Relaxed structures: amorphous Si92Ca8 oxynitride with 76% N

A learned potential made each cell by melting and quenching, and DFT then relaxed it at 0 K.

A cell of the glass, with its volume free (Ca3N46O14Si40), relaxed in r2SCAN+rVV10:
103
Lattice="10.7517 0 0 0 10.7517 0 0 0 10.7517" pbc="T T T"
N 3.257 4.477 0.188
N 9.773 1.523 0.419
N 0.507 3.831 0.493
N 4.334 6.945 0.547
Si 2.779 6.101 0.594
Si 9.571 8.699 0.68
N 5 9.65 0.669
Si 6.755 9.727 0.708
O 2.029 9.022 0.931
N 4.802 2.267 1.091
Si 8.104 4.481 1.198
O 7.333 5.9 1.185
N 7.319 0.458 1.414
Si 4.823 8.215 1.606
O 9.744 10.055 1.624
Si 9.009 0.738 1.757
Si 6.165 1.711 1.773
O 7.352 3.104 1.942
N 1.591 5.909 1.856
Si 0.383 4.597 1.993
N 6.532 8.418 2.115
Si 7.71 7.163 2.221
N 9.435 7.627 2.166
N 9.375 4.644 2.388
Si 2.326 9.387 2.421
N 2.508 0.302 2.796
N 3.706 8.453 2.914
Ca 3.592 2.523 3.014
O 1.01 8.772 3.226
N 8.924 1.427 3.489
N 5.966 1.601 3.489
N 1.126 4.024 3.523
Si 2.085 5.605 3.454
Si 10.574 7.712 3.614
Si 7.439 2.395 3.68
N 7.478 6.369 3.711
Si 8.49 5.016 3.885
N 3.625 5.77 3.957
Ca 5.924 9.938 4.01
Si 1.997 0.183 4.339
N 0.824 6.369 4.425
Si 3.714 7.405 4.355
N 7.492 3.792 4.597
Si 0.333 4.708 4.931
N 0.492 0.434 5.028
Si 6.574 7.11 4.996
Si 9.622 0.92 5.059
O 9.523 5.106 5.103
N 5.125 7.912 5.089
N 10.131 8.144 5.247
O 7.477 8.437 5.266
O 2.528 7.946 5.468
N 2.87 10.523 5.676
N 8.621 10.539 5.947
Si 6.901 4.394 6.105
O 6.702 5.977 6.133
Si 0.953 7.753 6.064
Si 8.796 8.84 6.096
N 0.629 3.936 6.419
N 9.562 1.955 6.492
O 5.595 3.47 6.487
Si 1.361 10.679 6.538
Ca 4.031 8.903 6.957
N 0.716 9.212 7.231
Si 0.257 2.451 7.288
N 1.208 6.578 7.283
Si 8.563 0.812 7.372
N 1.577 1.339 7.462
N 7.622 4.126 7.674
Si 0.475 5.095 7.656
N 6.966 1.4 7.758
N 8.68 8.414 7.803
Si 6.373 3.034 7.885
O 9.811 5.381 8.339
O 3.912 6.333 8.388
Si 10.126 9.19 8.462
N 9.519 0.06 8.632
Si 2.266 6.217 8.616
N 4.204 0.361 8.708
N 1.67 4.63 8.74
Si 2.525 0.982 8.93
Si 5.747 1.1 8.936
Si 8.351 5.032 8.894
N 10.631 2.491 9.008
N 5.742 8.335 8.994
Si 7.486 8.016 9.101
O 7.556 6.388 9.232
N 5.483 2.788 9.298
N 3.334 8.793 9.339
Si 4.369 7.393 9.578
Si 10.606 0.819 9.729
Si 4.74 9.757 9.709
N 1.386 10.697 9.734
O 6.37 10.663 9.824
N 2.765 2.345 9.873
N 10.626 8.634 10.044
N 1.924 6.933 10.097
Si 1.709 8.838 10.118
Si 1.865 3.752 10.154
N 8.56 4.087 10.367
Si 4.212 3.055 10.498
Si 9.948 3.068 10.451
N 7.995 8.746 10.641

A cell of the glass, with its volume free (Ca3N42O14Si37), relaxed in r2SCAN+rVV10:
96
Lattice="10.1823 0 0 0 10.1823 0 0 0 10.1823" pbc="T T T"
Si 8.357 0.042 0.3
Si 6.116 2.911 0.333
N 9.911 9.224 0.289
N 9.412 1.411 0.446
N 0.16 3.963 0.443
Si 1.009 0.551 0.452
Si 3.786 8.972 0.481
O 7.054 5.724 0.637
N 0.931 6.74 0.574
N 6.323 1.287 0.748
Si 1.836 3.425 0.743
N 2.233 9.391 1.039
Si 7.117 7.473 1.165
N 1.705 1.808 1.43
Si 10.145 7.856 1.352
N 5.488 3.877 1.621
N 7.478 9.309 1.586
Si 6.072 0.036 1.751
N 8.708 7.092 1.78
N 2.707 4.395 1.879
N 4.748 9.226 2.004
Si 6.389 5.237 2.065
N 6.008 6.877 2.425
Si 4.115 3.591 2.628
Ca 9.66 2.81 2.719
Si 2.198 8.755 2.664
O 0.63 8.268 2.776
O 0.042 4.922 2.862
Si 8.973 5.834 2.948
N 3.186 7.335 2.97
Si 2.383 1.545 3.091
N 4.024 1.999 3.131
O 7.643 4.851 3.057
Si 2.72 5.616 3.204
Si 4.849 7.877 3.194
O 4.147 4.85 3.758
N 2.199 10.08 3.766
N 1.397 2.527 3.985
Ca 7.983 8.715 3.98
N 9.543 0.212 4.323
O 7.09 1.235 4.278
O 9.234 6.807 4.254
N 1.811 5.562 4.669
N 5.471 8.463 4.691
Si 0.837 9.824 4.854
Ca 4.966 0.813 5.013
Si 8.47 1.25 5.15
Si 0.396 6.495 5.186
Si 0.836 2.628 5.488
N 9.272 2.835 5.513
N 1.016 8.159 5.563
O 5.801 5.962 5.823
Si 2.783 4.948 6.07
Si 5.895 7.564 6.091
O 1.104 0.925 6.153
N 9.668 5.75 6.494
O 8.141 0.553 6.58
N 1.633 3.719 6.563
O 2.912 6.478 6.723
N 7.497 7.918 6.685
Si 8.944 4.038 6.794
Si 2.202 7.952 6.809
N 3.036 9.48 6.807
N 4.203 4.139 6.893
Si 5.779 4.884 7.055
O 5.567 0.366 7.326
O 3.327 1.711 7.316
N 7.361 4.285 7.327
Si 2.144 0.637 7.445
Si 8.848 6.968 7.468
Si 7.969 9.442 7.521
N 5.014 7.865 7.563
Si 4.449 9.417 7.755
N 9.414 8.586 7.85
Si 3.864 2.975 8.22
N 9.798 3.323 8.192
Si 1.268 3.866 8.223
N 1.684 7.989 8.439
N 5.766 5.53 8.673
N 1.421 5.452 8.771
N 1.204 0.436 8.852
Si 0.46 9.044 8.852
N 7.438 0.009 9.001
N 8.777 6.049 9.005
Si 5.847 0.793 9.067
N 5.265 2.484 9.058
Si 7.361 5.025 9.147
Si 5.209 7.066 9.073
N 2.492 3.182 9.277
N 4.453 9.916 9.405
Si 2.168 6.797 9.539
Si 9.216 2.91 9.793
Si 0.065 5.55 9.847
O 6.368 7.857 9.936
N 7.632 3.504 9.978
N 3.773 7.282 10.036

A cell of the glass, with its volume free (Ca3N46O14Si40), relaxed in r2SCAN+rVV10:
103
Lattice="10.5467 0 0 0 10.5467 0 0 0 10.5467" pbc="T T T"
N 6.347 8.161 0.172
Si 7.701 9.191 0.312
N 7.109 0.133 0.617
Si 8.448 1.204 0.783
Si 3.711 2.397 0.791
O 3.805 3.985 0.847
Si 10.281 8.055 0.833
O 5.255 1.959 0.898
N 6.858 5.327 0.931
N 3.142 7.888 0.9
O 4.423 10.035 0.949
Si 4.83 8.427 1.028
Si 5.085 4.991 1.108
N 0.427 3.816 1.229
N 9.012 9.024 1.526
N 2.922 1.538 2.049
N 0.703 7.455 2.069
O 8.99 6.346 2.246
Si 3.64 10.537 2.286
N 8.792 1.134 2.463
Si 7.688 5.355 2.46
Si 2.345 7.8 2.484
O 5.283 8.028 2.521
N 5.031 5.154 2.707
Si 10.379 3.788 2.798
N 8.515 3.865 2.922
Si 8.872 10.033 3.031
Si 10.237 6.642 3.196
N 2.574 9.395 3.163
Si 2.232 2.23 3.457
Si 8.072 2.317 3.52
N 0.528 2.359 3.557
N 2.661 6.495 3.631
Si 6.487 8.034 3.635
N 7.307 9.575 3.583
N 4.68 10.506 3.622
O 6.506 1.871 3.681
Si 3.737 5.093 3.656
N 7.085 6.373 3.749
O 2.792 3.737 3.756
N 0.229 5.127 3.877
Si 6.198 0.324 4.163
Si 3.341 10.093 4.607
N 9.995 10.19 4.615
N 0.063 7.395 4.738
N 2.653 1.188 4.808
Si 10.303 1.479 4.829
Si 1.381 6.167 4.767
N 8.75 2.115 5.045
Si 5.966 6.128 5.064
N 4.547 5.093 5.197
N 5.78 7.843 5.184
Si 10.318 8.773 5.713
N 6.118 0.152 5.849
Ca 9.202 4.319 6.028
N 3.713 9.26 6.088
Si 5.484 9.15 6.243
Si 2.295 1.886 6.321
N 0.571 2.024 6.299
O 6.946 5.546 6.284
N 2.01 5.89 6.338
Si 3.52 5.008 6.55
O 8.833 8.626 6.649
Ca 8.219 0.417 6.686
N 1.096 8.652 6.91
Ca 5.474 2.235 6.97
N 3.085 3.306 7.057
Si 2.554 9.568 7.337
N 2.762 0.76 7.473
Si 1.185 6.932 7.549
O 6.338 8.71 7.611
N 4.572 5.762 7.711
N 8.787 2.429 7.803
Si 6.29 5.378 7.798
N 10.185 6.292 7.76
Si 10.384 1.973 7.866
Si 7.863 8.263 7.994
O 10.443 0.307 8.141
N 6.552 3.878 8.373
N 7.471 6.567 8.725
Si 2.47 3.148 8.764
Si 3.744 0.614 8.941
N 5.416 0.895 8.866
N 0.762 2.963 8.918
N 2.302 7.071 8.891
Si 7.979 3.28 9.029
N 3.171 9.507 8.999
Si 3.613 5.965 9.129
Si 9.257 6.047 9.107
O 2.695 4.64 9.293
N 8.558 9.188 9.282
Si 10.094 10.055 9.517
N 9.129 4.451 9.632
N 3.105 1.96 9.811
Si 2.309 8.412 9.985
Si 10.538 3.742 10.241
Si 6.203 1.298 10.302
N 4.848 6.076 10.287
Si 6.515 6.527 10.313
N 0.692 8.999 10.265
N 7.612 2.358 10.395
O 9.577 6.927 10.426
O 9.811 0.752 10.541

A cell of the glass, with its volume free (Ca3N46O14Si40), relaxed in r2SCAN+rVV10:
103
Lattice="10.5047 0 0 0 10.5047 0 0 0 10.5047" pbc="T T T"
N 2.616 3.101 0.026
N 4.445 0.732 0.1
Si 1.302 9.44 0.076
N 5.58 2.966 0.326
Si 2.695 4.913 0.39
Si 1.332 2.011 0.455
Si 4.049 2.307 0.605
N 10.216 2.609 0.629
N 6.785 5.504 0.611
N 4.32 5.427 0.684
O 8.317 8.821 0.664
Si 6.69 9.053 0.983
Si 0.052 5.602 1.314
N 6.528 0.239 1.509
Si 8.832 1.806 1.477
N 0.375 9.532 1.487
N 1.619 5.2 1.598
Si 9.473 8.566 1.802
O 7.77 2.934 1.925
Si 5.52 6.032 1.924
N 1.73 1.337 2.059
N 10.002 7.027 2.104
N 6.156 7.861 2.175
O 3.947 2.553 2.262
Si 0.518 0.312 2.607
O 9.797 4.738 2.606
N 9.44 0.967 2.858
Si 5.854 0.516 3.047
N 5.787 4.655 3.001
Si 3.103 1.496 3.112
O 4.175 0.21 3.166
Si 6.887 3.415 3.17
O 4.306 6.443 3.314
N 8.701 8.943 3.277
Si 9.423 6.137 3.442
Si 7.218 8.082 3.586
Ca 1.181 3.999 3.72
N 7.837 6.448 3.827
N 6.194 1.981 3.914
Ca 4.309 8.502 4.037
O 6.415 9.809 3.996
Si 4.655 5.089 4.249
N 0.596 10.218 4.236
Si 9.342 10.217 4.179
O 7.977 3.84 4.264
N 2.443 1.722 4.703
N 3.355 4.156 4.672
O 10.423 6.2 4.805
Si 1.758 0.277 5.345
N 6.632 7.929 5.278
Si 7.153 6.242 5.39
O 2.997 9.624 5.539
Si 6.047 1.972 5.616
N 10.038 3.132 5.706
N 5.659 5.438 5.692
Si 3.172 2.954 5.819
Si 8.494 3.776 5.769
N 8.713 9.978 5.752
Si 6.97 9.468 5.942
N 6.104 0.378 6.285
N 8.381 5.449 6.341
Si 9.97 6.114 6.423
N 4.569 2.245 6.49
N 7.216 2.912 6.579
N 1.527 0.281 7.032
O 3.473 5.625 7.048
Si 0.387 3.377 7.102
N 2.12 3.342 7.165
Si 9.159 9.027 7.184
Si 2.778 9.492 7.215
Si 5.064 5.681 7.306
N 0.457 5.134 7.407
N 9.958 7.553 7.373
Si 5.04 0.941 7.564
N 7.481 9.039 7.607
Ca 8.098 0.932 7.721
N 2.371 7.99 7.678
Si 2.164 5.022 7.782
O 5.536 7.135 7.907
N 4.076 10.169 8.134
Si 6.68 3.309 8.216
N 10.248 2.25 8.343
O 9.848 10.073 8.272
Si 0.562 0.706 8.357
N 5.556 4.557 8.541
N 6.144 1.661 8.689
Si 6.697 7.978 8.704
Si 9.757 7.039 9.111
N 8.072 3.879 9.172
N 8.018 6.963 9.164
Si 2.302 7.475 9.216
N 2.314 5.751 9.381
Si 9.212 2.678 9.708
O 0.562 8.031 9.787
Si 4.272 9.741 9.834
N 1.273 0.539 9.903
Si 8.069 5.462 10.041
N 5.85 8.888 9.972
N 9.805 5.681 10.248
Si 5.553 4.597 10.339
N 2.878 8.732 10.338
N 8.143 1.423 10.382
Si 6.3 1.394 10.481
